Relaxed structures from a DFT study of an adlayer of NH3 on Hf/N-terminated HfN(100)

They can include metastable forms and reference structures, such as a clean host or a free molecule. Learned potentials proposed many of the starting structures, and made any amorphous part.

A slab (H12Hf40N44), relaxed in rev-vdW-DF2 with the first 40 atoms held:
96
Lattice="10.1277 0 0 0 10.1277 0 0 0 22.5" pbc="T T F"
N 0.01 0 6
Hf 5.074 0 6
N 3.048 1.013 6
Hf 8.112 1.013 6
Hf 1.023 2.026 6
N 6.087 2.026 6
Hf 4.061 3.038 6
N 9.125 3.038 6
N 2.035 4.051 6
Hf 7.099 4.051 6
Hf 0.01 5.064 6
N 5.074 5.064 6
Hf 3.048 6.077 6
N 8.112 6.077 6
N 1.023 7.089 6
Hf 6.087 7.089 6
N 4.061 8.102 6
Hf 9.125 8.102 6
Hf 2.035 9.115 6
N 7.099 9.115 6
Hf 0.01 0 8.265
N 5.074 0 8.265
Hf 3.048 1.013 8.265
N 8.112 1.013 8.265
N 1.023 2.026 8.265
Hf 6.087 2.026 8.265
N 4.061 3.038 8.265
Hf 9.125 3.038 8.265
Hf 2.035 4.051 8.265
N 7.099 4.051 8.265
N 0.01 5.064 8.265
Hf 5.074 5.064 8.265
N 3.048 6.077 8.265
Hf 8.112 6.077 8.265
Hf 1.023 7.089 8.265
N 6.087 7.089 8.265
Hf 4.061 8.102 8.265
N 9.125 8.102 8.265
N 2.035 9.115 8.265
Hf 7.099 9.115 8.265
N 3.043 1.017 10.543
Hf 8.118 1.028 10.526
Hf 1.023 2.026 10.534
Hf 4.055 3.023 10.526
N 9.13 3.034 10.543
Hf 7.118 4.062 10.534
Hf 10.119 5.053 10.534
Hf 3.054 6.092 10.526
N 8.107 6.081 10.543
Hf 6.087 7.089 10.534
N 4.066 8.098 10.543
Hf 9.119 8.087 10.526
Hf 2.054 9.126 10.534
Hf 5.055 10.117 10.534
N 6.087 2.026 10.561
N 2.035 4.059 10.568
N 5.074 5.056 10.568
N 1.023 7.089 10.561
N 7.099 9.123 10.568
N 0.01 10.12 10.568
Hf 6.087 2.026 12.72
Hf 2.039 4.063 12.727
Hf 5.071 5.052 12.727
Hf 1.023 7.089 12.72
Hf 7.103 9.127 12.727
Hf 0.007 10.116 12.727
N 5.077 0.003 12.839
Hf 3.05 1.015 12.788
N 8.112 1.011 12.82
N 1.023 2.026 12.837
N 4.061 3.04 12.82
Hf 9.123 3.036 12.788
N 7.096 4.048 12.839
N 0.013 5.067 12.839
N 3.048 6.075 12.82
Hf 8.114 6.079 12.788
N 6.087 7.09 12.837
Hf 4.059 8.1 12.788
N 9.125 8.104 12.82
N 2.032 9.112 12.839
N 3.136 1.176 15.169
N 9.041 2.877 15.169
N 8.197 6.238 15.169
N 3.974 7.939 15.169
H 9.117 1.883 15.431
H 3.082 2.172 15.428
H 4.034 6.943 15.428
H 8.126 7.233 15.43
H 4.032 0.83 15.543
H 8.138 3.204 15.543
H 9.098 5.906 15.543
H 3.076 8.279 15.543
H 2.374 0.692 15.662
H 9.793 3.379 15.661
H 7.442 5.741 15.661
H 4.733 8.428 15.663

A slab (H12Hf40N44), relaxed in rev-vdW-DF2 with the first 40 atoms held:
96
Lattice="10.1277 0 0 0 10.1277 0 0 0 22.5" pbc="T T F"
N 0.01 0 6
Hf 5.074 0 6
N 3.048 1.013 6
Hf 8.112 1.013 6
Hf 1.023 2.026 6
N 6.087 2.026 6
Hf 4.061 3.038 6
N 9.125 3.038 6
N 2.035 4.051 6
Hf 7.099 4.051 6
Hf 0.01 5.064 6
N 5.074 5.064 6
Hf 3.048 6.077 6
N 8.112 6.077 6
N 1.023 7.089 6
Hf 6.087 7.089 6
N 4.061 8.102 6
Hf 9.125 8.102 6
Hf 2.035 9.115 6
N 7.099 9.115 6
Hf 0.01 0 8.265
N 5.074 0 8.265
Hf 3.048 1.013 8.265
N 8.112 1.013 8.265
N 1.023 2.026 8.265
Hf 6.087 2.026 8.265
N 4.061 3.038 8.265
Hf 9.125 3.038 8.265
Hf 2.035 4.051 8.265
N 7.099 4.051 8.265
N 0.01 5.064 8.265
Hf 5.074 5.064 8.265
N 3.048 6.077 8.265
Hf 8.112 6.077 8.265
Hf 1.023 7.089 8.265
N 6.087 7.089 8.265
Hf 4.061 8.102 8.265
N 9.125 8.102 8.265
N 2.035 9.115 8.265
Hf 7.099 9.115 8.265
Hf 5.074 0 10.534
Hf 8.098 1.019 10.527
Hf 1.029 2.04 10.527
N 6.084 2.029 10.548
Hf 4.065 3.039 10.536
N 2.039 4.054 10.548
Hf 7.099 4.055 10.536
Hf 0.01 5.064 10.534
Hf 3.049 6.072 10.536
N 8.108 6.074 10.548
Hf 6.083 7.089 10.536
N 4.064 8.098 10.548
Hf 9.118 8.088 10.527
Hf 2.05 9.108 10.527
N 0.01 0 10.575
N 3.046 1.012 10.554
N 9.125 3.036 10.554
N 5.074 5.064 10.56
N 1.023 7.091 10.554
N 7.101 9.115 10.554
Hf 0.01 0 12.733
Hf 3.043 1.011 12.711
Hf 9.127 3.033 12.711
Hf 5.074 5.064 12.73
Hf 1.021 7.095 12.711
Hf 7.105 9.117 12.711
N 5.074 0 12.838
N 8.117 1.012 12.829
N 1.022 2.021 12.829
Hf 6.09 2.021 12.791
N 4.06 3.036 12.833
Hf 2.031 4.048 12.791
N 7.102 4.05 12.833
N 0.01 5.064 12.838
N 3.046 6.077 12.833
Hf 8.116 6.08 12.791
N 6.088 7.092 12.833
Hf 4.058 8.106 12.791
N 9.125 8.106 12.83
N 2.031 9.115 12.83
N 6.157 2.043 15.176
N 2.057 3.981 15.176
N 8.088 6.145 15.176
N 3.994 8.078 15.176
H 7.068 1.706 15.522
H 6.022 3 15.538
H 1.698 3.079 15.524
H 3.019 4.09 15.534
H 7.13 6.006 15.534
H 4.092 7.114 15.531
H 8.419 7.057 15.524
H 3.099 8.449 15.527
H 5.432 1.454 15.608
H 1.489 4.721 15.611
H 8.679 5.422 15.61
H 4.744 8.634 15.61

A slab (H12Hf40N44), relaxed in rev-vdW-DF2 with the first 40 atoms held:
96
Lattice="10.1277 0 0 0 10.1277 0 0 0 22.5" pbc="T T F"
N 0.01 0 6
Hf 5.074 0 6
N 3.048 1.013 6
Hf 8.112 1.013 6
Hf 1.023 2.026 6
N 6.087 2.026 6
Hf 4.061 3.038 6
N 9.125 3.038 6
N 2.035 4.051 6
Hf 7.099 4.051 6
Hf 0.01 5.064 6
N 5.074 5.064 6
Hf 3.048 6.077 6
N 8.112 6.077 6
N 1.023 7.089 6
Hf 6.087 7.089 6
N 4.061 8.102 6
Hf 9.125 8.102 6
Hf 2.035 9.115 6
N 7.099 9.115 6
Hf 0.01 0 8.265
N 5.074 0 8.265
Hf 3.048 1.013 8.265
N 8.112 1.013 8.265
N 1.023 2.026 8.265
Hf 6.087 2.026 8.265
N 4.061 3.038 8.265
Hf 9.125 3.038 8.265
Hf 2.035 4.051 8.265
N 7.099 4.051 8.265
N 0.01 5.064 8.265
Hf 5.074 5.064 8.265
N 3.048 6.077 8.265
Hf 8.112 6.077 8.265
Hf 1.023 7.089 8.265
N 6.087 7.089 8.265
Hf 4.061 8.102 8.265
N 9.125 8.102 8.265
N 2.035 9.115 8.265
Hf 7.099 9.115 8.265
Hf 5.07 0 10.536
N 3.051 1.009 10.548
Hf 8.106 0.998 10.527
Hf 1.037 2.019 10.527
Hf 4.061 3.038 10.534
Hf 7.085 4.058 10.527
Hf 0.017 5.078 10.527
N 5.071 5.068 10.548
Hf 3.053 6.077 10.536
N 1.027 7.092 10.548
Hf 6.086 7.094 10.536
Hf 9.125 8.102 10.534
Hf 2.036 9.111 10.536
N 7.096 9.112 10.548
N 0.01 0.002 10.554
N 6.088 2.026 10.554
N 9.125 3.038 10.575
N 2.034 4.051 10.554
N 8.112 6.075 10.554
N 4.061 8.102 10.56
Hf 0.008 0.005 12.711
Hf 6.092 2.027 12.711
Hf 9.125 3.039 12.732
Hf 2.03 4.049 12.711
Hf 8.114 6.071 12.711
Hf 4.061 8.102 12.731
N 5.075 0.002 12.833
Hf 3.045 1.017 12.791
N 8.112 1.017 12.83
N 1.018 2.026 12.83
N 4.061 3.039 12.838
N 7.104 4.051 12.83
N 0.01 5.06 12.83
Hf 5.077 5.06 12.791
N 3.047 6.074 12.833
Hf 1.019 7.086 12.792
N 6.089 7.089 12.834
N 9.125 8.102 12.838
N 2.033 9.116 12.832
Hf 7.103 9.118 12.792
N 2.982 0.987 15.176
N 5.14 5.088 15.176
N 1.046 7.024 15.177
N 7.077 9.181 15.177
H 3.116 0.026 15.531
H 2.073 1.323 15.525
H 6.051 4.758 15.525
H 4.999 6.047 15.533
H 0.713 6.113 15.526
H 2.005 7.162 15.533
H 6.116 9.062 15.535
H 7.427 10.086 15.526
H 3.709 1.571 15.611
H 4.417 4.497 15.609
H 0.457 7.748 15.609
H 7.652 8.446 15.611

A slab (H15Hf40N45), relaxed in rev-vdW-DF2 with the first 40 atoms held:
100
Lattice="10.1277 0 0 0 10.1277 0 0 0 22.5" pbc="T T F"
N 0.01 0 6
Hf 5.074 0 6
N 3.048 1.013 6
Hf 8.112 1.013 6
Hf 1.023 2.026 6
N 6.087 2.026 6
Hf 4.061 3.038 6
N 9.125 3.038 6
N 2.035 4.051 6
Hf 7.099 4.051 6
Hf 0.01 5.064 6
N 5.074 5.064 6
Hf 3.048 6.077 6
N 8.112 6.077 6
N 1.023 7.089 6
Hf 6.087 7.089 6
N 4.061 8.102 6
Hf 9.125 8.102 6
Hf 2.035 9.115 6
N 7.099 9.115 6
Hf 0.01 0 8.265
N 5.074 0 8.265
Hf 3.048 1.013 8.265
N 8.112 1.013 8.265
N 1.023 2.026 8.265
Hf 6.087 2.026 8.265
N 4.061 3.038 8.265
Hf 9.125 3.038 8.265
Hf 2.035 4.051 8.265
N 7.099 4.051 8.265
N 0.01 5.064 8.265
Hf 5.074 5.064 8.265
N 3.048 6.077 8.265
Hf 8.112 6.077 8.265
Hf 1.023 7.089 8.265
N 6.087 7.089 8.265
Hf 4.061 8.102 8.265
N 9.125 8.102 8.265
N 2.035 9.115 8.265
Hf 7.099 9.115 8.265
Hf 5.075 -0.001 10.531
Hf 8.111 1.012 10.531
Hf 1.023 2.026 10.532
Hf 4.061 3.039 10.533
N 2.035 4.051 10.549
Hf 7.099 4.051 10.532
Hf 0.01 5.064 10.532
Hf 3.048 6.077 10.532
Hf 6.087 7.091 10.531
Hf 9.124 8.103 10.531
Hf 2.035 9.114 10.532
N 0.009 0 10.552
N 3.049 1.013 10.552
N 6.087 2.025 10.552
N 9.125 3.038 10.554
N 5.074 5.064 10.553
N 8.112 6.077 10.552
N 1.022 7.089 10.555
N 4.061 8.102 10.552
N 7.099 9.115 10.56
Hf 3.047 1.014 12.707
Hf 9.125 3.039 12.71
Hf 5.074 5.063 12.708
Hf 1.023 7.09 12.712
Hf 7.1 9.115 12.725
Hf 0.012 0.002 12.794
N 5.072 0.001 12.825
N 8.113 1.013 12.824
N 1.021 2.026 12.833
Hf 6.085 2.027 12.794
N 4.061 3.037 12.834
Hf 2.037 4.05 12.791
N 7.1 4.051 12.833
N 0.011 5.066 12.83
N 3.05 6.076 12.831
Hf 8.114 6.074 12.794
N 6.086 7.087 12.825
Hf 4.058 8.101 12.794
N 9.126 8.101 12.824
N 2.036 9.116 12.832
N 6.138 1.946 15.18
N 2.009 4.086 15.181
N 8.099 6.147 15.18
N 4.135 8.118 15.181
N 10.069 10.076 15.18
H 6.38 0.989 15.491
H 1.871 5.045 15.538
H 7.788 7.079 15.504
H 5.064 8.44 15.502
H 9.109 9.862 15.499
H 0.213 0.841 15.618
H 5.238 2.188 15.62
H 6.848 2.577 15.58
H 1.244 3.512 15.567
H 2.887 3.735 15.594
H 7.464 5.453 15.601
H 9.033 5.985 15.583
H 3.981 7.185 15.588
H 3.435 8.747 15.601
H 0.554 9.345 15.572

A slab (H15Hf40N45), relaxed in rev-vdW-DF2 with the first 40 atoms held:
100
Lattice="10.1277 0 0 0 10.1277 0 0 0 22.5" pbc="T T F"
N 0.01 0 6
Hf 5.074 0 6
N 3.048 1.013 6
Hf 8.112 1.013 6
Hf 1.023 2.026 6
N 6.087 2.026 6
Hf 4.061 3.038 6
N 9.125 3.038 6
N 2.035 4.051 6
Hf 7.099 4.051 6
Hf 0.01 5.064 6
N 5.074 5.064 6
Hf 3.048 6.077 6
N 8.112 6.077 6
N 1.023 7.089 6
Hf 6.087 7.089 6
N 4.061 8.102 6
Hf 9.125 8.102 6
Hf 2.035 9.115 6
N 7.099 9.115 6
Hf 0.01 0 8.265
N 5.074 0 8.265
Hf 3.048 1.013 8.265
N 8.112 1.013 8.265
N 1.023 2.026 8.265
Hf 6.087 2.026 8.265
N 4.061 3.038 8.265
Hf 9.125 3.038 8.265
Hf 2.035 4.051 8.265
N 7.099 4.051 8.265
N 0.01 5.064 8.265
Hf 5.074 5.064 8.265
N 3.048 6.077 8.265
Hf 8.112 6.077 8.265
Hf 1.023 7.089 8.265
N 6.087 7.089 8.265
Hf 4.061 8.102 8.265
N 9.125 8.102 8.265
N 2.035 9.115 8.265
Hf 7.099 9.115 8.265
Hf 5.072 0.001 10.531
Hf 8.112 1.013 10.532
Hf 1.024 2.025 10.531
Hf 4.06 3.037 10.531
Hf 7.1 4.051 10.532
Hf 0.01 5.064 10.532
Hf 3.049 6.077 10.532
N 8.112 6.077 10.549
Hf 6.086 7.089 10.533
Hf 9.125 8.102 10.533
Hf 2.036 9.116 10.531
N 0.011 0 10.552
N 3.048 1.013 10.56
N 6.086 2.026 10.552
N 9.125 3.039 10.555
N 2.035 4.051 10.552
N 5.074 5.064 10.554
N 1.023 7.09 10.553
N 4.061 8.102 10.552
N 7.099 9.115 10.552
Hf 3.048 1.013 12.726
Hf 9.125 3.037 12.712
Hf 5.074 5.064 12.71
Hf 1.022 7.089 12.709
Hf 7.1 9.114 12.707
N 5.076 -0.001 12.825
N 8.112 1.012 12.833
N 1.022 2.026 12.824
Hf 6.09 2.027 12.794
N 4.062 3.04 12.825
Hf 2.034 4.054 12.794
N 7.097 4.052 12.83
N 0.009 5.062 12.831
N 3.047 6.077 12.832
Hf 8.111 6.078 12.79
N 6.087 7.091 12.833
Hf 4.063 8.1 12.794
N 9.127 8.101 12.834
N 2.035 9.114 12.824
Hf 0.008 10.126 12.794
N 0.087 0.053 15.18
N 6.014 2.015 15.181
N 2.062 3.985 15.18
N 8.113 6.037 15.181
N 4.016 8.184 15.181
H 1.041 0.306 15.492
H 5.081 1.707 15.504
H 2.329 3.04 15.504
H 8.412 5.116 15.538
H 3.755 9.135 15.491
H 9.576 0.757 15.579
H 6.706 1.379 15.603
H 6.181 2.949 15.583
H 1.143 4.198 15.596
H 2.74 4.645 15.589
H 7.177 6.219 15.572
H 8.752 6.737 15.587
H 3.323 7.537 15.585
H 4.924 7.962 15.615
H 9.985 9.278 15.62

A slab (H15Hf40N45), relaxed in rev-vdW-DF2 with the first 40 atoms held:
100
Lattice="10.1277 0 0 0 10.1277 0 0 0 22.5" pbc="T T F"
N 0.01 0 6
Hf 5.074 0 6
N 3.048 1.013 6
Hf 8.112 1.013 6
Hf 1.023 2.026 6
N 6.087 2.026 6
Hf 4.061 3.038 6
N 9.125 3.038 6
N 2.035 4.051 6
Hf 7.099 4.051 6
Hf 0.01 5.064 6
N 5.074 5.064 6
Hf 3.048 6.077 6
N 8.112 6.077 6
N 1.023 7.089 6
Hf 6.087 7.089 6
N 4.061 8.102 6
Hf 9.125 8.102 6
Hf 2.035 9.115 6
N 7.099 9.115 6
Hf 0.01 0 8.265
N 5.074 0 8.265
Hf 3.048 1.013 8.265
N 8.112 1.013 8.265
N 1.023 2.026 8.265
Hf 6.087 2.026 8.265
N 4.061 3.038 8.265
Hf 9.125 3.038 8.265
Hf 2.035 4.051 8.265
N 7.099 4.051 8.265
N 0.01 5.064 8.265
Hf 5.074 5.064 8.265
N 3.048 6.077 8.265
Hf 8.112 6.077 8.265
Hf 1.023 7.089 8.265
N 6.087 7.089 8.265
Hf 4.061 8.102 8.265
N 9.125 8.102 8.265
N 2.035 9.115 8.265
Hf 7.099 9.115 8.265
Hf 5.071 -0.001 10.532
Hf 8.108 0.999 10.523
Hf 1.044 2.035 10.533
Hf 4.046 3.046 10.541
N 2.034 4.051 10.538
Hf 7.085 4.058 10.524
Hf 0.031 5.07 10.532
N 5.072 5.068 10.548
Hf 3.046 6.062 10.542
Hf 6.085 7.093 10.532
Hf 9.123 8.102 10.528
Hf 2.036 9.111 10.531
N 7.095 9.112 10.549
N 0.013 0.006 10.559
N 3.052 1.009 10.55
N 6.083 2.028 10.555
N 9.124 3.039 10.574
N 8.118 6.072 10.562
N 1.025 7.093 10.55
N 4.059 8.097 10.563
Hf 0.004 0.012 12.713
Hf 6.091 2.026 12.709
Hf 9.115 3.037 12.732
Hf 8.115 6.07 12.719
Hf 4.063 8.095 12.732
Hf 3.048 1.011 12.789
N 8.109 1.016 12.825
N 1.018 2.023 12.834
N 4.066 3.033 12.848
N 7.102 4.048 12.817
Hf 2.034 4.053 12.785
N 0.008 5.065 12.825
Hf 5.082 5.056 12.791
N 3.049 6.08 12.84
Hf 1.019 7.095 12.788
N 6.091 7.088 12.828
N 9.124 8.105 12.824
N 2.032 9.117 12.816
Hf 7.103 9.117 12.792
N 5.075 10.126 12.825
N 3.057 0.775 15.176
N 1.871 4.096 15.166
N 5.28 5.098 15.172
N 0.943 7.282 15.176
N 7.092 9.15 15.177
H 0.869 4.14 15.411
H 6.284 5.12 15.41
H 0.55 8.209 15.401
H 3.349 9.928 15.376
H 6.134 9.031 15.543
H 7.46 10.039 15.546
H 2.123 0.886 15.604
H 2.249 3.273 15.65
H 2.325 4.919 15.586
H 4.855 5.945 15.584
H 1.88 7.26 15.616
H 7.661 8.394 15.582
H 3.716 1.38 15.69
H 4.889 4.279 15.66
H 0.34 6.593 15.652

A slab (H15Hf40N45), relaxed in rev-vdW-DF2 with the first 40 atoms held:
100
Lattice="10.1277 0 0 0 10.1277 0 0 0 22.5" pbc="T T F"
N 0.01 0 6
Hf 5.074 0 6
N 3.048 1.013 6
Hf 8.112 1.013 6
Hf 1.023 2.026 6
N 6.087 2.026 6
Hf 4.061 3.038 6
N 9.125 3.038 6
N 2.035 4.051 6
Hf 7.099 4.051 6
Hf 0.01 5.064 6
N 5.074 5.064 6
Hf 3.048 6.077 6
N 8.112 6.077 6
N 1.023 7.089 6
Hf 6.087 7.089 6
N 4.061 8.102 6
Hf 9.125 8.102 6
Hf 2.035 9.115 6
N 7.099 9.115 6
Hf 0.01 0 8.265
N 5.074 0 8.265
Hf 3.048 1.013 8.265
N 8.112 1.013 8.265
N 1.023 2.026 8.265
Hf 6.087 2.026 8.265
N 4.061 3.038 8.265
Hf 9.125 3.038 8.265
Hf 2.035 4.051 8.265
N 7.099 4.051 8.265
N 0.01 5.064 8.265
Hf 5.074 5.064 8.265
N 3.048 6.077 8.265
Hf 8.112 6.077 8.265
Hf 1.023 7.089 8.265
N 6.087 7.089 8.265
Hf 4.061 8.102 8.265
N 9.125 8.102 8.265
N 2.035 9.115 8.265
Hf 7.099 9.115 8.265
Hf 5.072 0.004 10.532
Hf 8.11 1.012 10.528
Hf 1.023 2.022 10.531
N 6.082 2.022 10.549
Hf 4.058 3.038 10.532
Hf 7.095 4.037 10.523
Hf 0.031 5.073 10.533
Hf 3.033 6.084 10.541
N 1.021 7.089 10.538
Hf 6.072 7.096 10.523
N 4.059 8.106 10.548
Hf 9.146 8.108 10.532
Hf 2.033 9.1 10.542
N 0.012 0.004 10.55
N 3.046 1.008 10.562
N 9.128 3.045 10.559
N 2.039 4.047 10.55
N 5.07 5.066 10.555
N 8.111 6.077 10.574
N 7.105 9.11 10.562
Hf 3.05 1.005 12.732
Hf 9.119 3.051 12.714
Hf 5.078 5.065 12.709
Hf 8.102 6.075 12.732
Hf 7.102 9.108 12.72
Hf 0.006 0.005 12.788
N 8.111 1.016 12.824
N 1.019 2.027 12.816
Hf 6.09 2.028 12.792
N 4.063 3.037 12.825
Hf 2.035 4.05 12.789
N 7.096 4.055 12.826
N 0.005 5.062 12.834
N 3.053 6.071 12.849
Hf 1.021 7.091 12.785
N 6.089 7.086 12.817
Hf 4.069 8.095 12.791
N 9.122 8.103 12.824
N 2.036 9.119 12.84
N 5.078 10.126 12.828
N 10.066 0.196 15.176
N 6.08 2.058 15.176
N 2.048 3.815 15.176
N 0.834 7.135 15.166
N 4.265 8.133 15.172
H 9.689 1.13 15.4
H 2.361 2.848 15.378
H 9.958 7.233 15.387
H 5.269 8.145 15.412
H 5.122 1.936 15.543
H 6.447 2.946 15.547
H 0.876 0.159 15.613
H 6.651 1.302 15.579
H 1.111 3.905 15.601
H 1.322 7.929 15.603
H 3.848 8.984 15.584
H 2.691 4.436 15.69
H 1.152 6.289 15.652
H 3.865 7.318 15.658
H 9.453 9.646 15.656

A slab (H18Hf40N46), relaxed in rev-vdW-DF2 with the first 40 atoms held:
104
Lattice="10.1277 0 0 0 10.1277 0 0 0 22.5" pbc="T T F"
N 0.01 0 6
Hf 5.074 0 6
N 3.048 1.013 6
Hf 8.112 1.013 6
Hf 1.023 2.026 6
N 6.087 2.026 6
Hf 4.061 3.038 6
N 9.125 3.038 6
N 2.035 4.051 6
Hf 7.099 4.051 6
Hf 0.01 5.064 6
N 5.074 5.064 6
Hf 3.048 6.077 6
N 8.112 6.077 6
N 1.023 7.089 6
Hf 6.087 7.089 6
N 4.061 8.102 6
Hf 9.125 8.102 6
Hf 2.035 9.115 6
N 7.099 9.115 6
Hf 0.01 0 8.265
N 5.074 0 8.265
Hf 3.048 1.013 8.265
N 8.112 1.013 8.265
N 1.023 2.026 8.265
Hf 6.087 2.026 8.265
N 4.061 3.038 8.265
Hf 9.125 3.038 8.265
Hf 2.035 4.051 8.265
N 7.099 4.051 8.265
N 0.01 5.064 8.265
Hf 5.074 5.064 8.265
N 3.048 6.077 8.265
Hf 8.112 6.077 8.265
Hf 1.023 7.089 8.265
N 6.087 7.089 8.265
Hf 4.061 8.102 8.265
N 9.125 8.102 8.265
N 2.035 9.115 8.265
Hf 7.099 9.115 8.265
Hf 5.073 0.001 10.527
Hf 8.112 1.013 10.528
Hf 1.023 2.025 10.528
Hf 4.062 3.039 10.527
Hf 7.099 4.051 10.528
Hf 0.017 5.079 10.539
Hf 3.035 6.083 10.538
N 1.023 7.089 10.535
Hf 6.087 7.088 10.528
Hf 9.141 8.094 10.539
Hf 2.028 9.1 10.539
N 0.01 0 10.551
N 3.046 1.008 10.559
N 6.087 2.026 10.554
N 9.127 3.044 10.558
N 2.036 4.05 10.554
N 5.068 5.066 10.562
N 8.112 6.076 10.552
N 4.062 8.103 10.552
N 7.105 9.113 10.555
Hf 3.049 1.006 12.717
Hf 9.122 3.043 12.714
Hf 5.069 5.063 12.723
Hf 7.106 9.118 12.709
Hf 0.009 0.005 12.79
N 5.079 0.001 12.819
N 8.111 1.017 12.823
N 1.022 2.024 12.814
Hf 6.088 2.024 12.795
N 4.061 3.035 12.817
Hf 2.034 4.042 12.791
N 7.096 4.051 12.82
N 0.007 5.059 12.84
N 3.053 6.073 12.832
Hf 8.107 6.079 12.791
Hf 1.024 7.09 12.782
N 6.088 7.091 12.814
Hf 4.069 8.104 12.79
N 9.121 8.105 12.843
N 2.038 9.118 12.837
N 10.066 0.199 15.178
N 6.02 2.078 15.182
N 2.12 3.808 15.179
N 7.895 5.998 15.178
N 1.168 7.038 15.163
N 4.291 8.192 15.179
H 9.673 1.129 15.405
H 2.336 2.814 15.37
H 6.911 5.752 15.387
H 2.036 6.54 15.404
H 5.233 8.568 15.378
H 5.804 3.031 15.515
H 0.872 0.173 15.625
H 5.285 1.458 15.556
H 6.909 1.799 15.623
H 2.876 4.352 15.63
H 8.47 5.267 15.628
H 0.403 6.545 15.64
H 4.254 7.271 15.648
H 1.237 7.969 15.595
H 1.238 4.004 15.679
H 8.073 6.892 15.663
H 3.628 8.828 15.653
H 9.462 9.637 15.652

A slab (H18Hf40N46), relaxed in rev-vdW-DF2 with the first 40 atoms held:
104
Lattice="10.1277 0 0 0 10.1277 0 0 0 22.5" pbc="T T F"
N 0.01 0 6
Hf 5.074 0 6
N 3.048 1.013 6
Hf 8.112 1.013 6
Hf 1.023 2.026 6
N 6.087 2.026 6
Hf 4.061 3.038 6
N 9.125 3.038 6
N 2.035 4.051 6
Hf 7.099 4.051 6
Hf 0.01 5.064 6
N 5.074 5.064 6
Hf 3.048 6.077 6
N 8.112 6.077 6
N 1.023 7.089 6
Hf 6.087 7.089 6
N 4.061 8.102 6
Hf 9.125 8.102 6
Hf 2.035 9.115 6
N 7.099 9.115 6
Hf 0.01 0 8.265
N 5.074 0 8.265
Hf 3.048 1.013 8.265
N 8.112 1.013 8.265
N 1.023 2.026 8.265
Hf 6.087 2.026 8.265
N 4.061 3.038 8.265
Hf 9.125 3.038 8.265
Hf 2.035 4.051 8.265
N 7.099 4.051 8.265
N 0.01 5.064 8.265
Hf 5.074 5.064 8.265
N 3.048 6.077 8.265
Hf 8.112 6.077 8.265
Hf 1.023 7.089 8.265
N 6.087 7.089 8.265
Hf 4.061 8.102 8.265
N 9.125 8.102 8.265
N 2.035 9.115 8.265
Hf 7.099 9.115 8.265
N 3.045 1.016 10.549
Hf 8.13 1.021 10.525
Hf 1.019 2.01 10.539
Hf 4.06 3.041 10.528
Hf 7.099 4.051 10.524
Hf 0.011 5.061 10.528
Hf 3.052 6.093 10.539
N 1.026 7.086 10.549
Hf 6.069 7.081 10.525
N 4.058 8.105 10.542
Hf 9.147 8.111 10.529
Hf 2.035 9.115 10.549
N 0.013 10.125 10.542
Hf 5.052 10.119 10.529
N 6.088 2.017 10.571
N 9.128 3.043 10.552
N 2.035 4.051 10.562
N 5.071 5.059 10.552
N 8.111 6.085 10.57
N 7.099 9.115 10.569
Hf 6.091 2.011 12.728
Hf 2.035 4.051 12.725
Hf 8.108 6.091 12.727
Hf 7.1 9.115 12.723
Hf 0.005 0.002 12.786
N 5.076 0.002 12.816
Hf 3.048 1.01 12.789
N 8.11 1.016 12.809
N 1.021 2.033 12.838
N 4.064 3.035 12.814
Hf 9.123 3.045 12.789
N 7.099 4.051 12.815
N 0.006 5.067 12.813
Hf 5.075 5.058 12.789
N 3.05 6.07 12.838
Hf 1.023 7.093 12.789
N 6.089 7.086 12.809
Hf 4.066 8.1 12.786
N 9.123 8.101 12.818
N 2.036 9.115 12.861
N 3.13 1.229 15.172
N 9.042 3.227 15.175
N 5.149 4.876 15.176
N 0.941 6.865 15.172
N 4.46 8.162 15.154
N 9.752 10.09 15.155
H 8.816 0.389 15.267
H 5.366 7.679 15.277
H 2.649 2.108 15.435
H 5.405 3.9 15.397
H 8.764 4.198 15.395
H 1.413 5.98 15.429
H 4.111 1.339 15.484
H 10.086 6.763 15.485
H 4.639 9.128 15.459
H 9.643 9.129 15.503
H 8.339 2.622 15.63
H 9.952 3.079 15.641
H 4.241 5.044 15.639
H 5.864 5.467 15.632
H 2.711 0.479 15.743
H 1.367 7.606 15.748
H 0.262 0.451 15.798
H 3.798 7.745 15.822
